Relaxed structures from a DFT study of these cases:
- a 2-atom Ti cluster on Mo(110)
- a single Ti adatom on Mo(110)
- a 3-atom Ti cluster on Mo(110)
- a 4-atom Ti cluster on Mo(110)
- a 5-atom Ti cluster on Mo(110)
- a 6-atom Ti cluster on Mo(110)

They can include metastable forms and reference structures, such as a clean host or a free molecule. Learned potentials proposed many of the starting structures, and made any amorphous part.

A slab (Mo96Ti, net moment 1.3 μB), relaxed in r2SCAN+rVV10 with the first 48 atoms held:
97
Lattice="10.8887 -7.6995 0 7.2591 10.266 0 0 0 25.2" pbc="T T F"
Mo 7.259 -5.133 2
Mo 9.981 -5.133 2
Mo 3.63 -2.566 2
Mo 6.352 -2.566 2
Mo 9.074 -2.566 2
Mo 11.796 -2.566 2
Mo 0 0 2
Mo 2.722 0 2
Mo 5.444 0 2
Mo 8.166 0 2
Mo 10.889 0 2
Mo 13.611 0 2
Mo 1.815 2.566 2
Mo 4.537 2.566 2
Mo 7.259 2.566 2
Mo 9.981 2.566 2
Mo 12.704 2.566 2
Mo 15.426 2.566 2
Mo 3.63 5.133 2
Mo 6.352 5.133 2
Mo 9.074 5.133 2
Mo 11.796 5.133 2
Mo 5.444 7.7 2
Mo 8.166 7.7 2
Mo 9.074 -6.416 4.223
Mo 5.444 -3.85 4.223
Mo 8.166 -3.85 4.223
Mo 10.889 -3.85 4.223
Mo 1.815 -1.283 4.223
Mo 4.537 -1.283 4.223
Mo 7.259 -1.283 4.223
Mo 9.981 -1.283 4.223
Mo 12.704 -1.283 4.223
Mo 0.907 1.283 4.223
Mo 3.63 1.283 4.223
Mo 6.352 1.283 4.223
Mo 9.074 1.283 4.223
Mo 11.796 1.283 4.223
Mo 14.518 1.283 4.223
Mo 2.722 3.85 4.223
Mo 5.444 3.85 4.223
Mo 8.166 3.85 4.223
Mo 10.889 3.85 4.223
Mo 13.611 3.85 4.223
Mo 4.537 6.416 4.223
Mo 7.259 6.416 4.223
Mo 9.981 6.416 4.223
Mo 6.352 8.983 4.223
Mo 7.258 -5.122 6.447
Mo 9.993 -5.116 6.438
Mo 0.011 0.003 6.447
Mo 13.599 -0.017 6.438
Mo 12.693 2.564 6.447
Mo 15.426 2.566 6.422
Mo 5.446 7.689 6.447
Mo 3.629 -2.567 6.455
Mo 6.352 -2.567 6.452
Mo 9.072 -2.563 6.456
Mo 11.796 -2.567 6.461
Mo 2.721 0 6.452
Mo 5.443 -0.002 6.455
Mo 8.167 0 6.452
Mo 10.884 0 6.456
Mo 1.819 2.566 6.456
Mo 4.536 2.567 6.452
Mo 7.26 2.568 6.454
Mo 9.982 2.567 6.452
Mo 3.631 5.129 6.456
Mo 6.352 5.134 6.452
Mo 9.074 5.133 6.455
Mo 11.803 5.128 6.459
Mo 8.16 7.704 6.459
Mo 9.082 -6.406 8.58
Mo 10.88 -3.861 8.573
Mo 8.138 -3.845 8.605
Mo 4.534 -1.287 8.587
Mo 7.26 -1.286 8.588
Mo 9.977 -1.28 8.588
Mo 12.712 -1.271 8.573
Mo 0.922 1.258 8.605
Mo 3.627 1.283 8.588
Mo 6.352 1.283 8.58
Mo 9.077 1.283 8.588
Mo 11.781 1.309 8.605
Mo 14.511 1.273 8.58
Mo 2.726 3.847 8.588
Mo 5.443 3.853 8.588
Mo 8.169 3.854 8.587
Mo 10.895 3.856 8.599
Mo 4.566 6.411 8.606
Mo 7.263 6.424 8.599
Mo 9.981 6.416 8.588
Mo 12.7 6.408 8.599
Mo 9.068 8.976 8.599
Mo 17.215 1.302 8.658
Mo 13.637 3.831 8.658
Ti 15.425 2.567 10.551

A slab (Mo96Ti, net moment 1 μB), relaxed in RPBE with the first 48 atoms held:
97
Lattice="10.9981 -7.7769 0 7.3321 10.3691 0 0 0 25.4533" pbc="T T F"
Mo 7.332 -5.185 2.02
Mo 10.081 -5.185 2.02
Mo 3.667 -2.592 2.02
Mo 6.416 -2.592 2.02
Mo 9.165 -2.592 2.02
Mo 11.915 -2.592 2.02
Mo 0 0 2.02
Mo 2.749 0 2.02
Mo 5.499 0 2.02
Mo 8.248 0 2.02
Mo 10.998 0 2.02
Mo 13.748 0 2.02
Mo 1.833 2.592 2.02
Mo 4.583 2.592 2.02
Mo 7.332 2.592 2.02
Mo 10.081 2.592 2.02
Mo 12.832 2.592 2.02
Mo 15.581 2.592 2.02
Mo 3.667 5.185 2.02
Mo 6.416 5.185 2.02
Mo 9.165 5.185 2.02
Mo 11.915 5.185 2.02
Mo 5.499 7.777 2.02
Mo 8.248 7.777 2.02
Mo 9.165 -6.481 4.265
Mo 5.499 -3.889 4.265
Mo 8.248 -3.889 4.265
Mo 10.998 -3.889 4.265
Mo 1.833 -1.296 4.265
Mo 4.583 -1.296 4.265
Mo 7.332 -1.296 4.265
Mo 10.081 -1.296 4.265
Mo 12.832 -1.296 4.265
Mo 0.916 1.296 4.265
Mo 3.667 1.296 4.265
Mo 6.416 1.296 4.265
Mo 9.165 1.296 4.265
Mo 11.915 1.296 4.265
Mo 14.664 1.296 4.265
Mo 2.749 3.889 4.265
Mo 5.499 3.889 4.265
Mo 8.248 3.889 4.265
Mo 10.998 3.889 4.265
Mo 13.748 3.889 4.265
Mo 4.583 6.48 4.265
Mo 7.332 6.48 4.265
Mo 10.081 6.48 4.265
Mo 6.416 9.073 4.265
Mo 7.332 -5.174 6.513
Mo 10.094 -5.167 6.502
Mo 3.665 -2.593 6.522
Mo 6.415 -2.594 6.518
Mo 9.162 -2.589 6.521
Mo 11.915 -2.592 6.527
Mo 0.01 0.004 6.513
Mo 2.748 -0.001 6.518
Mo 5.498 -0.002 6.52
Mo 8.249 0 6.518
Mo 10.994 0.001 6.521
Mo 13.736 -0.017 6.502
Mo 1.837 2.591 6.521
Mo 4.582 2.592 6.518
Mo 7.333 2.594 6.52
Mo 10.083 2.593 6.518
Mo 12.821 2.589 6.513
Mo 15.581 2.592 6.484
Mo 3.669 5.181 6.521
Mo 6.416 5.186 6.518
Mo 9.166 5.185 6.522
Mo 11.923 5.179 6.526
Mo 5.499 7.766 6.513
Mo 8.24 7.783 6.526
Mo 10.989 -3.901 8.647
Mo 12.84 -1.284 8.647
Mo 9.172 -6.471 8.669
Mo 8.218 -3.881 8.683
Mo 4.58 -1.3 8.665
Mo 7.332 -1.298 8.666
Mo 10.076 -1.292 8.665
Mo 0.934 1.27 8.683
Mo 3.664 1.296 8.666
Mo 6.416 1.296 8.659
Mo 9.167 1.296 8.666
Mo 11.898 1.323 8.683
Mo 14.657 1.286 8.669
Mo 17.387 1.315 8.74
Mo 2.755 3.885 8.665
Mo 5.499 3.89 8.666
Mo 8.251 3.892 8.665
Mo 11.007 3.894 8.678
Mo 13.774 3.869 8.74
Mo 4.613 6.473 8.683
Mo 7.334 6.49 8.678
Mo 10.082 6.481 8.666
Mo 12.829 6.471 8.678
Mo 9.157 9.068 8.678
Ti 15.581 2.592 10.634

A slab (Mo96Ti, net moment 0.8 μB), relaxed in PBEsol with the first 48 atoms held:
97
Lattice="10.8412 -7.6659 0 7.2275 10.2212 0 0 0 25.0901" pbc="T T F"
Mo 7.227 -5.111 1.991
Mo 9.938 -5.111 1.991
Mo 3.614 -2.555 1.991
Mo 6.324 -2.555 1.991
Mo 9.034 -2.555 1.991
Mo 11.745 -2.555 1.991
Mo 0 0 1.991
Mo 2.71 0 1.991
Mo 5.42 0 1.991
Mo 8.13 0 1.991
Mo 10.841 0 1.991
Mo 13.552 0 1.991
Mo 1.807 2.555 1.991
Mo 4.517 2.555 1.991
Mo 7.227 2.555 1.991
Mo 9.937 2.555 1.991
Mo 12.649 2.555 1.991
Mo 15.359 2.555 1.991
Mo 3.614 5.111 1.991
Mo 6.324 5.111 1.991
Mo 9.035 5.111 1.991
Mo 11.745 5.111 1.991
Mo 5.42 7.666 1.991
Mo 8.13 7.666 1.991
Mo 9.034 -6.388 4.205
Mo 5.42 -3.833 4.205
Mo 8.13 -3.833 4.205
Mo 10.841 -3.833 4.205
Mo 1.807 -1.277 4.205
Mo 4.517 -1.277 4.205
Mo 7.227 -1.278 4.205
Mo 9.938 -1.278 4.205
Mo 12.649 -1.277 4.205
Mo 0.903 1.277 4.205
Mo 3.614 1.277 4.205
Mo 6.324 1.277 4.205
Mo 9.034 1.277 4.205
Mo 11.745 1.277 4.205
Mo 14.455 1.277 4.205
Mo 2.71 3.833 4.205
Mo 5.42 3.833 4.205
Mo 8.13 3.833 4.205
Mo 10.841 3.833 4.205
Mo 13.552 3.833 4.205
Mo 4.517 6.388 4.205
Mo 7.227 6.388 4.205
Mo 9.938 6.388 4.205
Mo 6.324 8.944 4.205
Mo 7.226 -5.1 6.415
Mo 9.947 -5.097 6.408
Mo 6.323 -2.557 6.421
Mo 9.032 -2.553 6.424
Mo 11.745 -2.555 6.43
Mo 0.011 0.002 6.415
Mo 2.709 -0.001 6.421
Mo 5.419 -0.002 6.422
Mo 8.132 0 6.42
Mo 10.838 0.002 6.424
Mo 13.542 -0.013 6.408
Mo 1.81 2.554 6.424
Mo 4.517 2.556 6.42
Mo 7.229 2.557 6.422
Mo 9.939 2.557 6.421
Mo 12.637 2.553 6.415
Mo 15.358 2.555 6.386
Mo 3.616 5.108 6.424
Mo 6.325 5.112 6.421
Mo 9.035 5.112 6.424
Mo 11.751 5.106 6.428
Mo 5.422 7.655 6.415
Mo 8.124 7.671 6.428
Mo 10.84 7.665 6.424
Mo 9.045 -6.374 8.542
Mo 10.833 -3.845 8.526
Mo 4.515 -1.281 8.541
Mo 7.228 -1.279 8.542
Mo 9.933 -1.275 8.541
Mo 12.656 -1.266 8.526
Mo 3.613 1.278 8.542
Mo 6.324 1.278 8.535
Mo 9.036 1.278 8.542
Mo 14.445 1.263 8.542
Mo 2.715 3.83 8.541
Mo 5.42 3.834 8.542
Mo 8.133 3.836 8.541
Mo 9.938 6.388 8.543
Mo 8.1 -3.823 8.561
Mo 0.923 1.252 8.561
Mo 11.725 1.304 8.561
Mo 17.141 1.295 8.609
Mo 10.847 3.839 8.555
Mo 13.576 3.816 8.609
Mo 4.548 6.378 8.561
Mo 7.231 6.396 8.555
Mo 12.645 6.38 8.555
Mo 9.028 8.938 8.555
Ti 15.358 2.556 10.452

A slab (Mo96Ti2), relaxed in r2SCAN+rVV10 with the first 48 atoms held:
98
Lattice="10.8887 -7.6995 0 7.2591 10.266 0 0 0 25.2" pbc="T T F"
Mo 7.259 -5.133 2
Mo 9.981 -5.133 2
Mo 3.63 -2.566 2
Mo 6.352 -2.566 2
Mo 9.074 -2.566 2
Mo 11.796 -2.566 2
Mo 0 0 2
Mo 2.722 0 2
Mo 5.444 0 2
Mo 8.166 0 2
Mo 10.889 0 2
Mo 13.611 0 2
Mo 1.815 2.566 2
Mo 4.537 2.566 2
Mo 7.259 2.566 2
Mo 9.981 2.566 2
Mo 12.704 2.566 2
Mo 15.426 2.566 2
Mo 3.63 5.133 2
Mo 6.352 5.133 2
Mo 9.074 5.133 2
Mo 11.796 5.133 2
Mo 5.444 7.7 2
Mo 8.166 7.7 2
Mo 9.074 -6.416 4.223
Mo 5.444 -3.85 4.223
Mo 8.166 -3.85 4.223
Mo 10.889 -3.85 4.223
Mo 1.815 -1.283 4.223
Mo 4.537 -1.283 4.223
Mo 7.259 -1.283 4.223
Mo 9.981 -1.283 4.223
Mo 12.704 -1.283 4.223
Mo 0.907 1.283 4.223
Mo 3.63 1.283 4.223
Mo 6.352 1.283 4.223
Mo 9.074 1.283 4.223
Mo 11.796 1.283 4.223
Mo 14.518 1.283 4.223
Mo 2.722 3.85 4.223
Mo 5.444 3.85 4.223
Mo 8.166 3.85 4.223
Mo 10.889 3.85 4.223
Mo 13.611 3.85 4.223
Mo 4.537 6.416 4.223
Mo 7.259 6.416 4.223
Mo 9.981 6.416 4.223
Mo 6.352 8.983 4.223
Mo 7.271 -5.115 6.44
Mo 11.784 -2.585 6.44
Mo 10.873 -0.013 6.446
Mo 13.617 0.003 6.425
Mo 12.697 2.563 6.425
Mo 15.442 2.579 6.446
Mo 3.633 5.116 6.44
Mo 11.793 5.15 6.44
Mo 9.986 -5.139 6.464
Mo 6.349 -2.561 6.453
Mo 9.069 -2.56 6.464
Mo 0.002 -0.002 6.455
Mo 2.722 -0.001 6.455
Mo 5.445 0.001 6.455
Mo 8.165 0.003 6.455
Mo 1.817 2.561 6.453
Mo 4.54 2.568 6.451
Mo 7.259 2.569 6.455
Mo 9.979 2.562 6.454
Mo 6.349 5.137 6.457
Mo 9.076 5.129 6.457
Mo 5.447 7.705 6.453
Mo 8.166 7.697 6.455
Mo 10.886 7.698 6.45
Mo 8.153 -3.853 8.571
Mo 10.902 -3.846 8.57
Mo 4.538 -1.287 8.585
Mo 7.256 -1.28 8.594
Mo 9.96 -1.257 8.6
Mo 12.695 -1.302 8.563
Mo 0.91 1.279 8.592
Mo 3.629 1.287 8.585
Mo 6.352 1.283 8.585
Mo 9.065 1.311 8.612
Mo 2.759 3.831 8.6
Mo 16.352 3.822 8.6
Mo 5.442 3.868 8.604
Mo 8.162 3.853 8.601
Mo 13.619 3.869 8.563
Mo 7.262 6.411 8.601
Mo 9.982 6.397 8.604
Mo 12.666 6.435 8.6
Mo 6.359 8.954 8.612
Mo 9.073 8.981 8.585
Mo 15.416 -1.274 8.651
Mo 11.795 1.272 8.674
Mo 14.52 1.295 8.674
Mo 10.897 3.839 8.651
Ti 13.596 -0.14 10.573
Ti 12.72 2.707 10.573

A slab (Mo96Ti2), relaxed in RPBE with the first 48 atoms held:
98
Lattice="10.9981 -7.7769 0 7.3321 10.3691 0 0 0 25.4533" pbc="T T F"
Mo 7.332 -5.185 2.02
Mo 10.081 -5.185 2.02
Mo 3.667 -2.592 2.02
Mo 6.416 -2.592 2.02
Mo 9.165 -2.592 2.02
Mo 11.915 -2.592 2.02
Mo 0 0 2.02
Mo 2.749 0 2.02
Mo 5.499 0 2.02
Mo 8.248 0 2.02
Mo 10.998 0 2.02
Mo 13.748 0 2.02
Mo 1.833 2.592 2.02
Mo 4.583 2.592 2.02
Mo 7.332 2.592 2.02
Mo 10.081 2.592 2.02
Mo 12.832 2.592 2.02
Mo 15.581 2.592 2.02
Mo 3.667 5.185 2.02
Mo 6.416 5.185 2.02
Mo 9.165 5.185 2.02
Mo 11.915 5.185 2.02
Mo 5.499 7.777 2.02
Mo 8.248 7.777 2.02
Mo 9.165 -6.481 4.265
Mo 5.499 -3.889 4.265
Mo 8.248 -3.889 4.265
Mo 10.998 -3.889 4.265
Mo 1.833 -1.296 4.265
Mo 4.583 -1.296 4.265
Mo 7.332 -1.296 4.265
Mo 10.081 -1.296 4.265
Mo 12.832 -1.296 4.265
Mo 0.916 1.296 4.265
Mo 3.667 1.296 4.265
Mo 6.416 1.296 4.265
Mo 9.165 1.296 4.265
Mo 11.915 1.296 4.265
Mo 14.664 1.296 4.265
Mo 2.749 3.889 4.265
Mo 5.499 3.889 4.265
Mo 8.248 3.889 4.265
Mo 10.998 3.889 4.265
Mo 13.748 3.889 4.265
Mo 4.583 6.48 4.265
Mo 7.332 6.48 4.265
Mo 10.081 6.48 4.265
Mo 6.416 9.073 4.265
Mo 7.344 -5.166 6.503
Mo 10.088 -5.191 6.531
Mo 6.413 -2.587 6.52
Mo 9.159 -2.586 6.531
Mo 11.903 -2.611 6.503
Mo 0.002 -0.003 6.522
Mo 2.751 -0.001 6.517
Mo 5.498 0.001 6.518
Mo 8.246 0.003 6.521
Mo 10.982 -0.014 6.512
Mo 13.754 0.007 6.49
Mo 1.836 2.587 6.52
Mo 4.585 2.596 6.515
Mo 7.332 2.596 6.521
Mo 10.078 2.589 6.52
Mo 12.825 2.585 6.489
Mo 15.597 2.606 6.511
Mo 3.669 5.171 6.51
Mo 6.412 5.188 6.524
Mo 9.168 5.18 6.524
Mo 11.911 5.198 6.51
Mo 5.503 7.781 6.519
Mo 8.249 7.773 6.521
Mo 10.996 7.773 6.515
Mo 8.235 -3.897 8.646
Mo 11.012 -3.88 8.646
Mo 1.84 -1.296 8.664
Mo 4.577 -1.299 8.665
Mo 7.326 -1.292 8.667
Mo 10.064 -1.268 8.68
Mo 12.819 -1.302 8.653
Mo 15.577 -1.281 8.728
Mo 0.922 1.292 8.667
Mo 3.672 1.3 8.665
Mo 6.408 1.296 8.664
Mo 9.15 1.321 8.69
Mo 2.786 3.87 8.677
Mo 5.494 3.915 8.68
Mo 8.252 3.89 8.678
Mo 11.003 3.873 8.728
Mo 13.76 3.895 8.653
Mo 16.515 3.86 8.68
Mo 7.33 6.48 8.679
Mo 10.087 6.455 8.68
Mo 12.794 6.499 8.677
Mo 6.431 9.048 8.69
Mo 11.902 1.292 8.755
Mo 14.677 1.301 8.754
Ti 13.617 -0.077 10.67
Ti 12.964 2.669 10.67

A slab (Mo96Ti2), relaxed in PBEsol with the first 48 atoms held:
98
Lattice="10.8412 -7.6659 0 7.2275 10.2212 0 0 0 25.0901" pbc="T T F"
Mo 7.227 -5.111 1.991
Mo 9.938 -5.111 1.991
Mo 3.614 -2.555 1.991
Mo 6.324 -2.555 1.991
Mo 9.034 -2.555 1.991
Mo 11.745 -2.555 1.991
Mo 0 0 1.991
Mo 2.71 0 1.991
Mo 5.42 0 1.991
Mo 8.13 0 1.991
Mo 10.841 0 1.991
Mo 13.552 0 1.991
Mo 1.807 2.555 1.991
Mo 4.517 2.555 1.991
Mo 7.227 2.555 1.991
Mo 9.937 2.555 1.991
Mo 12.649 2.555 1.991
Mo 15.359 2.555 1.991
Mo 3.614 5.111 1.991
Mo 6.324 5.111 1.991
Mo 9.035 5.111 1.991
Mo 11.745 5.111 1.991
Mo 5.42 7.666 1.991
Mo 8.13 7.666 1.991
Mo 9.034 -6.388 4.205
Mo 5.42 -3.833 4.205
Mo 8.13 -3.833 4.205
Mo 10.841 -3.833 4.205
Mo 1.807 -1.277 4.205
Mo 4.517 -1.277 4.205
Mo 7.227 -1.278 4.205
Mo 9.938 -1.278 4.205
Mo 12.649 -1.277 4.205
Mo 0.903 1.277 4.205
Mo 3.614 1.277 4.205
Mo 6.324 1.277 4.205
Mo 9.034 1.277 4.205
Mo 11.745 1.277 4.205
Mo 14.455 1.277 4.205
Mo 2.71 3.833 4.205
Mo 5.42 3.833 4.205
Mo 8.13 3.833 4.205
Mo 10.841 3.833 4.205
Mo 13.552 3.833 4.205
Mo 4.517 6.388 4.205
Mo 7.227 6.388 4.205
Mo 9.938 6.388 4.205
Mo 6.324 8.944 4.205
Mo 7.236 -5.096 6.409
Mo 9.943 -5.117 6.434
Mo 6.321 -2.551 6.423
Mo 11.736 -2.57 6.409
Mo 9.029 -2.549 6.434
Mo 2.711 -0.001 6.42
Mo 5.42 0.001 6.42
Mo 8.129 0.004 6.425
Mo 10.826 -0.011 6.416
Mo 13.559 0.007 6.393
Mo 12.641 2.549 6.392
Mo 1.81 2.551 6.423
Mo 4.52 2.558 6.418
Mo 7.227 2.559 6.423
Mo 9.932 2.555 6.422
Mo 15.374 2.566 6.416
Mo 3.618 5.098 6.413
Mo 6.323 5.114 6.424
Mo 9.035 5.108 6.424
Mo 11.74 5.124 6.413
Mo 5.427 7.667 6.422
Mo 8.132 7.662 6.423
Mo 10.838 7.663 6.419
Mo 7.23 10.218 6.425
Mo 8.117 -3.841 8.525
Mo 10.855 -3.825 8.525
Mo 1.814 -1.278 8.541
Mo 4.514 -1.28 8.541
Mo 7.222 -1.275 8.544
Mo 12.637 -1.285 8.527
Mo 0.909 1.275 8.544
Mo 3.617 1.28 8.541
Mo 6.317 1.279 8.541
Mo 13.563 3.841 8.527
Mo 15.36 -1.27 8.599
Mo 9.917 -1.25 8.558
Mo 9.016 1.302 8.568
Mo 11.73 1.276 8.619
Mo 14.469 1.279 8.619
Mo 2.746 3.812 8.554
Mo 8.128 3.835 8.557
Mo 10.84 3.825 8.598
Mo 16.282 3.805 8.558
Mo 5.417 3.857 8.557
Mo 7.23 6.386 8.557
Mo 9.942 6.364 8.557
Mo 12.612 6.41 8.554
Mo 6.342 8.919 8.568
Ti 13.418 -0.07 10.497
Ti 12.781 2.626 10.497

A slab (Mo96Ti3, net moment 2.4 μB), relaxed in r2SCAN+rVV10 with the first 48 atoms held:
99
Lattice="10.8887 -7.6995 0 7.2591 10.266 0 0 0 25.2" pbc="T T F"
Mo 7.259 -5.133 2
Mo 9.981 -5.133 2
Mo 3.63 -2.566 2
Mo 6.352 -2.566 2
Mo 9.074 -2.566 2
Mo 11.796 -2.566 2
Mo 0 0 2
Mo 2.722 0 2
Mo 5.444 0 2
Mo 8.166 0 2
Mo 10.889 0 2
Mo 13.611 0 2
Mo 1.815 2.566 2
Mo 4.537 2.566 2
Mo 7.259 2.566 2
Mo 9.981 2.566 2
Mo 12.704 2.566 2
Mo 15.426 2.566 2
Mo 3.63 5.133 2
Mo 6.352 5.133 2
Mo 9.074 5.133 2
Mo 11.796 5.133 2
Mo 5.444 7.7 2
Mo 8.166 7.7 2
Mo 9.074 -6.416 4.223
Mo 5.444 -3.85 4.223
Mo 8.166 -3.85 4.223
Mo 10.889 -3.85 4.223
Mo 1.815 -1.283 4.223
Mo 4.537 -1.283 4.223
Mo 7.259 -1.283 4.223
Mo 9.981 -1.283 4.223
Mo 12.704 -1.283 4.223
Mo 0.907 1.283 4.223
Mo 3.63 1.283 4.223
Mo 6.352 1.283 4.223
Mo 9.074 1.283 4.223
Mo 11.796 1.283 4.223
Mo 14.518 1.283 4.223
Mo 2.722 3.85 4.223
Mo 5.444 3.85 4.223
Mo 8.166 3.85 4.223
Mo 10.889 3.85 4.223
Mo 13.611 3.85 4.223
Mo 4.537 6.416 4.223
Mo 7.259 6.416 4.223
Mo 9.981 6.416 4.223
Mo 6.352 8.983 4.223
Mo 8.158 -0.021 6.446
Mo 10.885 -0.01 6.45
Mo 7.258 2.56 6.427
Mo 9.989 2.561 6.423
Mo 12.711 2.573 6.45
Mo 6.343 5.139 6.443
Mo 9.08 5.136 6.427
Mo 11.813 5.148 6.446
Mo 7.263 -5.133 6.454
Mo 9.983 -5.134 6.453
Mo 3.631 -2.553 6.451
Mo 6.361 -2.573 6.464
Mo 9.075 -2.57 6.454
Mo 11.799 -2.566 6.454
Mo 14.517 -2.565 6.455
Mo 2.718 0.003 6.455
Mo 5.432 -0.006 6.451
Mo 13.61 0 6.458
Mo 16.332 0.001 6.455
Mo 1.816 2.568 6.45
Mo 4.524 2.563 6.451
Mo 15.426 2.563 6.454
Mo 8.165 7.713 6.451
Mo 7.258 10.265 6.45
Mo 8.174 -3.855 8.591
Mo 10.891 -3.848 8.585
Mo 4.53 -1.279 8.565
Mo 7.29 -1.286 8.594
Mo 10.017 -1.294 8.606
Mo 12.705 -1.271 8.605
Mo 15.422 -1.281 8.607
Mo 0.912 1.28 8.586
Mo 3.611 1.308 8.608
Mo 6.339 1.275 8.589
Mo 11.796 1.283 8.633
Mo 14.507 1.278 8.605
Mo 13.633 3.819 8.606
Mo 16.332 3.847 8.585
Mo 2.732 3.855 8.599
Mo 5.431 3.859 8.64
Mo 8.157 3.856 8.631
Mo 7.246 6.425 8.64
Mo 9.985 6.431 8.589
Mo 12.716 6.388 8.594
Mo 6.35 8.972 8.599
Mo 9.044 8.992 8.608
Mo 9.052 1.271 8.654
Mo 10.893 3.875 8.654
Ti 10.056 2.514 10.638
Ti 7.245 2.593 10.618
Ti 9.044 5.137 10.618

A slab (Mo96Ti3), relaxed in RPBE with the first 48 atoms held:
99
Lattice="10.9981 -7.7769 0 7.3321 10.3691 0 0 0 25.4533" pbc="T T F"
Mo 7.332 -5.185 2.02
Mo 10.081 -5.185 2.02
Mo 3.667 -2.592 2.02
Mo 6.416 -2.592 2.02
Mo 9.165 -2.592 2.02
Mo 11.915 -2.592 2.02
Mo 0 0 2.02
Mo 2.749 0 2.02
Mo 5.499 0 2.02
Mo 8.248 0 2.02
Mo 10.998 0 2.02
Mo 13.748 0 2.02
Mo 1.833 2.592 2.02
Mo 4.583 2.592 2.02
Mo 7.332 2.592 2.02
Mo 10.081 2.592 2.02
Mo 12.832 2.592 2.02
Mo 15.581 2.592 2.02
Mo 3.667 5.185 2.02
Mo 6.416 5.185 2.02
Mo 9.165 5.185 2.02
Mo 11.915 5.185 2.02
Mo 5.499 7.777 2.02
Mo 8.248 7.777 2.02
Mo 9.165 -6.481 4.265
Mo 5.499 -3.889 4.265
Mo 8.248 -3.889 4.265
Mo 10.998 -3.889 4.265
Mo 1.833 -1.296 4.265
Mo 4.583 -1.296 4.265
Mo 7.332 -1.296 4.265
Mo 10.081 -1.296 4.265
Mo 12.832 -1.296 4.265
Mo 0.916 1.296 4.265
Mo 3.667 1.296 4.265
Mo 6.416 1.296 4.265
Mo 9.165 1.296 4.265
Mo 11.915 1.296 4.265
Mo 14.664 1.296 4.265
Mo 2.749 3.889 4.265
Mo 5.499 3.889 4.265
Mo 8.248 3.889 4.265
Mo 10.998 3.889 4.265
Mo 13.748 3.889 4.265
Mo 4.583 6.48 4.265
Mo 7.332 6.48 4.265
Mo 10.081 6.48 4.265
Mo 6.416 9.073 4.265
Mo 7.336 -5.186 6.521
Mo 10.084 -5.186 6.517
Mo 12.831 -5.181 6.513
Mo 3.664 -2.576 6.517
Mo 6.425 -2.599 6.532
Mo 9.168 -2.596 6.521
Mo 11.919 -2.59 6.518
Mo 2.742 0.006 6.521
Mo 5.483 -0.004 6.517
Mo 8.238 -0.021 6.51
Mo 10.995 -0.01 6.516
Mo 13.749 -0.001 6.522
Mo 4.569 2.59 6.514
Mo 7.336 2.586 6.491
Mo 10.092 2.585 6.488
Mo 12.84 2.598 6.516
Mo 15.58 2.588 6.518
Mo 18.327 2.591 6.513
Mo 3.669 5.185 6.52
Mo 6.409 5.189 6.513
Mo 9.172 5.183 6.491
Mo 11.931 5.202 6.51
Mo 5.5 7.774 6.52
Mo 8.246 7.79 6.514
Mo 4.574 -1.29 8.639
Mo 9.172 -6.485 8.665
Mo 11.908 -6.476 8.67
Mo 8.259 -3.896 8.666
Mo 11.005 -3.894 8.665
Mo 7.363 -1.296 8.672
Mo 10.115 -1.309 8.682
Mo 12.83 -1.285 8.678
Mo 3.637 1.321 8.681
Mo 6.406 1.288 8.666
Mo 9.158 1.285 8.747
Mo 11.93 1.285 8.717
Mo 14.653 1.294 8.678
Mo 2.76 3.889 8.677
Mo 5.485 3.897 8.724
Mo 8.244 3.892 8.713
Mo 11.006 3.899 8.748
Mo 13.771 3.861 8.682
Mo 4.592 6.474 8.684
Mo 7.32 6.492 8.725
Mo 10.086 6.492 8.666
Mo 12.842 6.451 8.672
Mo 6.418 9.063 8.676
Mo 9.132 9.092 8.681
Ti 7.361 2.541 10.684
Ti 10.174 2.526 10.739
Ti 9.224 5.174 10.685
